Relaxed structures from a DFT study of CNH2 adsorbed on Ni-terminated δ-Ni2Si(100) (axes b < a < c)

They can include metastable forms and reference structures, such as a clean host or a free molecule. Learned potentials proposed many of the starting structures, and made any amorphous part.

A slab (CH2NNi48Si24), relaxed in rev-vdW-DF2 with the first 32 atoms held:
76
Lattice="10.2355 0 0 -0.551 10.2207 0 0 0 22.5" pbc="T T F"
Ni 0.311 1.679 6
Ni 7.85 4.234 6
Ni 5.154 6.789 6
Ni 2.457 9.344 6
Ni 4.737 0.949 6.646
Ni 2.041 3.504 6.646
Ni 9.58 6.059 6.646
Ni 6.883 8.614 6.646
Si 9.008 0.055 6.872
Si 6.311 2.61 6.872
Si 3.615 5.165 6.872
Si 0.918 7.72 6.872
Si 2.542 1.332 7.232
Si -0.155 3.887 7.232
Si 7.384 6.443 7.232
Si 4.687 8.998 7.232
Ni 8.507 2.226 7.459
Ni 5.81 4.782 7.459
Ni 3.114 7.337 7.459
Ni 0.417 9.892 7.459
Ni 6.777 0.401 8.104
Ni 4.081 2.956 8.104
Ni 1.384 5.511 8.104
Ni 8.923 8.067 8.104
Ni 0.762 2.154 8.508
Ni 8.3 4.709 8.508
Ni 5.604 7.264 8.508
Ni 2.907 9.819 8.508
Ni 9.268 0.329 9.154
Ni 6.571 2.884 9.154
Ni 3.874 5.439 9.154
Ni 1.178 7.994 9.154
Si 4.994 1.228 9.34
Si 2.3 3.778 9.341
Si 9.84 6.331 9.354
Si 7.15 8.89 9.408
Si 8.735 2.477 9.767
Si 6.034 5.026 9.777
Si 3.344 7.573 9.777
Si 0.66 10.14 9.761
Ni 2.779 1.582 9.943
Ni 0.081 4.133 9.944
Ni 7.617 6.702 9.941
Ni 4.935 9.249 9.919
Ni 4.505 3.408 10.541
Ni 1.815 5.955 10.541
Ni 9.347 8.535 10.539
Ni 7.205 0.834 10.58
Ni 7.869 4.295 11.02
Ni 5.171 6.813 11.039
Ni 2.516 9.374 11.022
Ni 0.356 1.717 11.064
Ni 4.713 0.944 11.577
Ni 2.034 3.492 11.571
Ni 9.569 6.026 11.587
Ni 6.812 8.527 11.703
Si 9.056 0.101 12.037
Ni 8.459 2.265 12.181
Ni 5.77 4.751 12.24
Si 7.391 6.34 12.247
Ni 3.074 7.301 12.245
Si 4.584 8.994 12.198
Ni 0.456 9.831 12.197
Si 2.522 1.332 12.273
Si 6.213 2.551 12.26
Si -0.147 3.866 12.28
Si 3.546 5.096 12.293
Si 0.846 7.608 12.257
Ni 4.029 2.929 12.923
Ni 1.36 5.455 12.927
Ni 8.847 8.003 12.927
Ni 6.694 0.357 12.952
C 7.609 9.341 13.403
N 6.92 9.673 14.599
H 6.413 8.903 15.043
H 7.983 0.021 15.277

A slab (CH2NNi48Si24), relaxed in rev-vdW-DF2 with the first 32 atoms held:
76
Lattice="10.2355 0 0 -0.551 10.2207 0 0 0 22.5" pbc="T T F"
Ni 0.311 1.679 6
Ni 7.85 4.234 6
Ni 5.154 6.789 6
Ni 2.457 9.344 6
Ni 4.737 0.949 6.646
Ni 2.041 3.504 6.646
Ni 9.58 6.059 6.646
Ni 6.883 8.614 6.646
Si 9.008 0.055 6.872
Si 6.311 2.61 6.872
Si 3.615 5.165 6.872
Si 0.918 7.72 6.872
Si 2.542 1.332 7.232
Si -0.155 3.887 7.232
Si 7.384 6.443 7.232
Si 4.687 8.998 7.232
Ni 8.507 2.226 7.459
Ni 5.81 4.782 7.459
Ni 3.114 7.337 7.459
Ni 0.417 9.892 7.459
Ni 6.777 0.401 8.104
Ni 4.081 2.956 8.104
Ni 1.384 5.511 8.104
Ni 8.923 8.067 8.104
Ni 0.762 2.154 8.508
Ni 8.3 4.709 8.508
Ni 5.604 7.264 8.508
Ni 2.907 9.819 8.508
Ni 9.268 0.329 9.154
Ni 6.571 2.884 9.154
Ni 3.874 5.439 9.154
Ni 1.178 7.994 9.154
Si 7.133 8.878 9.249
Si 2.3 3.778 9.349
Si 4.996 1.226 9.38
Si 9.842 6.332 9.38
Si 8.736 2.475 9.784
Si 6.033 5.013 9.795
Si 3.333 7.572 9.795
Si 0.653 10.134 9.784
Ni 2.781 1.582 9.944
Ni 0.081 4.14 9.944
Ni 7.614 6.683 9.918
Ni 4.915 9.241 9.918
Ni 7.183 0.86 10.535
Ni 4.499 3.393 10.541
Ni 1.797 5.952 10.541
Ni 9.36 8.497 10.535
Ni 7.907 4.289 11.026
Ni 2.509 9.404 11.026
Ni 0.351 1.721 11.056
Ni 5.162 6.798 11.078
Ni 6.86 8.59 11.428
Ni 4.764 0.89 11.631
Ni 2.027 3.49 11.579
Ni 9.519 6.082 11.631
Si 9.022 0.07 12.007
Ni 8.459 2.238 12.237
Ni 5.802 4.705 12.227
Si 7.329 6.425 12.245
Ni 3.037 7.324 12.227
Si 4.672 8.942 12.245
Ni 0.431 9.845 12.237
Si 2.539 1.319 12.27
Si -0.168 3.884 12.27
Si 3.564 5.112 12.275
Si 6.231 2.472 12.354
Si 0.785 7.632 12.354
Ni 6.896 0.199 12.949
Ni 4.037 2.924 12.909
Ni 1.354 5.466 12.909
Ni 8.715 8.174 12.949
C 7.637 9.409 13.932
N 7.747 9.527 15.254
H 8.421 8.978 15.789
H 7.162 10.171 15.787

A slab (CH2NNi48Si24), relaxed in rev-vdW-DF2 with the first 32 atoms held:
76
Lattice="10.2355 0 0 -0.551 10.2207 0 0 0 22.5" pbc="T T F"
Ni 0.311 1.679 6
Ni 7.85 4.234 6
Ni 5.154 6.789 6
Ni 2.457 9.344 6
Ni 4.737 0.949 6.646
Ni 2.041 3.504 6.646
Ni 9.58 6.059 6.646
Ni 6.883 8.614 6.646
Si 9.008 0.055 6.872
Si 6.311 2.61 6.872
Si 3.615 5.165 6.872
Si 0.918 7.72 6.872
Si 2.542 1.332 7.232
Si -0.155 3.887 7.232
Si 7.384 6.443 7.232
Si 4.687 8.998 7.232
Ni 8.507 2.226 7.459
Ni 5.81 4.782 7.459
Ni 3.114 7.337 7.459
Ni 0.417 9.892 7.459
Ni 6.777 0.401 8.104
Ni 4.081 2.956 8.104
Ni 1.384 5.511 8.104
Ni 8.923 8.067 8.104
Ni 0.762 2.154 8.508
Ni 8.3 4.709 8.508
Ni 5.604 7.264 8.508
Ni 2.907 9.819 8.508
Ni 9.268 0.329 9.154
Ni 6.571 2.884 9.154
Ni 3.874 5.439 9.154
Ni 1.178 7.994 9.154
Si 7.133 8.878 9.249
Si 2.3 3.778 9.35
Si 4.996 1.226 9.38
Si 9.842 6.332 9.38
Si 8.736 2.475 9.784
Si 6.034 5.014 9.795
Si 3.333 7.572 9.795
Si 0.653 10.134 9.784
Ni 2.781 1.582 9.944
Ni 0.082 4.14 9.944
Ni 7.614 6.683 9.918
Ni 4.915 9.241 9.918
Ni 7.183 0.861 10.534
Ni 4.499 3.393 10.541
Ni 1.798 5.953 10.541
Ni 9.36 8.497 10.534
Ni 7.907 4.29 11.026
Ni 2.51 9.404 11.026
Ni 0.352 1.721 11.056
Ni 5.163 6.799 11.078
Ni 6.862 8.592 11.428
Ni 4.764 0.89 11.632
Ni 2.028 3.49 11.579
Ni 9.52 6.083 11.631
Si 9.023 0.07 12.007
Ni 8.459 2.238 12.237
Ni 5.802 4.706 12.227
Si 7.33 6.427 12.246
Ni 3.039 7.325 12.227
Si 4.675 8.943 12.246
Ni 0.432 9.845 12.237
Si 2.54 1.319 12.27
Si -0.168 3.884 12.27
Si 3.565 5.112 12.274
Si 6.231 2.474 12.353
Si 0.787 7.633 12.353
Ni 6.898 0.201 12.95
Ni 4.037 2.925 12.909
Ni 1.355 5.466 12.909
Ni 8.717 8.176 12.95
C 7.643 9.416 13.932
N 7.755 9.535 15.255
H 8.432 8.989 15.787
H 7.173 10.181 15.788

A slab (CH2NNi48Si24), relaxed in rev-vdW-DF2 with the first 32 atoms held:
76
Lattice="10.2355 0 0 -0.551 10.2207 0 0 0 22.5" pbc="T T F"
Ni 0.311 1.679 6
Ni 7.85 4.234 6
Ni 5.154 6.789 6
Ni 2.457 9.344 6
Ni 4.737 0.949 6.646
Ni 2.041 3.504 6.646
Ni 9.58 6.059 6.646
Ni 6.883 8.614 6.646
Si 9.008 0.055 6.872
Si 6.311 2.61 6.872
Si 3.615 5.165 6.872
Si 0.918 7.72 6.872
Si 2.542 1.332 7.232
Si -0.155 3.887 7.232
Si 7.384 6.443 7.232
Si 4.687 8.998 7.232
Ni 8.507 2.226 7.459
Ni 5.81 4.782 7.459
Ni 3.114 7.337 7.459
Ni 0.417 9.892 7.459
Ni 6.777 0.401 8.104
Ni 4.081 2.956 8.104
Ni 1.384 5.511 8.104
Ni 8.923 8.067 8.104
Ni 0.762 2.154 8.508
Ni 8.3 4.709 8.508
Ni 5.604 7.264 8.508
Ni 2.907 9.819 8.508
Ni 9.268 0.329 9.154
Ni 6.571 2.884 9.154
Ni 3.874 5.439 9.154
Ni 1.178 7.994 9.154
Si 4.995 1.224 9.351
Si 2.301 3.776 9.35
Si 9.837 6.335 9.353
Si 7.144 8.886 9.354
Si 8.741 2.459 9.788
Si 6.039 5.023 9.782
Si 3.334 7.583 9.788
Si 0.638 10.125 9.78
Ni 0.081 4.136 9.92
Ni 7.61 6.681 9.93
Ni 4.923 9.246 9.92
Ni 2.782 1.586 9.952
Ni 7.189 0.842 10.538
Ni 4.511 3.411 10.547
Ni 1.803 5.946 10.538
Ni 9.313 8.478 10.52
Ni 0.373 1.726 11.046
Ni 7.899 4.259 11.039
Ni 5.176 6.839 11.039
Ni 2.499 9.408 11.047
Ni 4.706 0.971 11.586
Ni 2.064 3.475 11.585
Ni 9.559 6.02 11.585
Ni 6.844 8.591 11.586
Ni 8.509 2.18 12.217
Si 6.292 2.561 12.205
Si -0.145 3.855 12.243
Ni 5.798 4.768 12.201
Si 3.567 5.144 12.204
Ni 3.067 7.337 12.217
Si 4.653 9.007 12.244
Ni 0.326 9.797 12.166
Si 2.436 1.22 12.255
Si 7.365 6.423 12.259
Si 0.83 7.62 12.327
Si 8.36 10.182 12.328
Ni 6.726 0.381 12.903
Ni 1.366 5.461 12.902
Ni 8.866 8.007 12.912
Ni 4.118 2.998 12.967
C 3.023 1.869 13.894
N 2.692 1.557 15.129
H 1.996 0.838 15.336
H 3.115 2.024 15.931

A slab (CH2NNi48Si24), relaxed in rev-vdW-DF2 with the first 32 atoms held:
76
Lattice="10.2355 0 0 -0.551 10.2207 0 0 0 22.5" pbc="T T F"
Ni 0.311 1.679 6
Ni 7.85 4.234 6
Ni 5.154 6.789 6
Ni 2.457 9.344 6
Ni 4.737 0.949 6.646
Ni 2.041 3.504 6.646
Ni 9.58 6.059 6.646
Ni 6.883 8.614 6.646
Si 9.008 0.055 6.872
Si 6.311 2.61 6.872
Si 3.615 5.165 6.872
Si 0.918 7.72 6.872
Si 2.542 1.332 7.232
Si -0.155 3.887 7.232
Si 7.384 6.443 7.232
Si 4.687 8.998 7.232
Ni 8.507 2.226 7.459
Ni 5.81 4.782 7.459
Ni 3.114 7.337 7.459
Ni 0.417 9.892 7.459
Ni 6.777 0.401 8.104
Ni 4.081 2.956 8.104
Ni 1.384 5.511 8.104
Ni 8.923 8.067 8.104
Ni 0.762 2.154 8.508
Ni 8.3 4.709 8.508
Ni 5.604 7.264 8.508
Ni 2.907 9.819 8.508
Ni 9.268 0.329 9.154
Ni 6.571 2.884 9.154
Ni 3.874 5.439 9.154
Ni 1.178 7.994 9.154
Si 4.999 1.217 9.342
Si 2.294 3.779 9.341
Si 9.828 6.339 9.365
Si 7.149 8.877 9.364
Si 6.055 5.039 9.738
Si 8.744 2.468 9.785
Si 3.342 7.587 9.787
Si 0.651 10.137 9.787
Ni 2.792 1.595 9.931
Ni 0.073 4.136 9.944
Ni 4.924 9.239 9.944
Ni 7.614 6.685 9.972
Ni 7.225 0.808 10.519
Ni 1.768 5.978 10.521
Ni 9.349 8.516 10.544
Ni 4.546 3.45 10.56
Ni 0.38 1.726 11.033
Ni 2.502 9.419 11.038
Ni 7.805 4.247 11.067
Ni 5.172 6.737 11.072
Ni 4.703 0.961 11.58
Ni 2.054 3.469 11.578
Ni 9.531 6.006 11.598
Ni 6.832 8.563 11.598
Si 6.301 2.528 12.069
Si 3.527 5.152 12.083
Ni 8.522 2.166 12.203
Ni 3.054 7.35 12.202
Ni 0.394 9.868 12.225
Si 2.536 1.331 12.29
Si -0.162 3.857 12.276
Si 7.34 6.399 12.317
Si 0.816 7.64 12.293
Si 4.659 8.988 12.275
Si 8.383 10.167 12.29
Ni 5.765 4.735 12.506
Ni 6.736 0.379 12.873
Ni 1.36 5.467 12.878
Ni 8.87 8.009 12.909
Ni 4.1 2.987 12.988
C 5.235 3.929 14.088
N 5.604 4.064 15.34
H 6.332 4.726 15.617
H 5.186 3.502 16.083
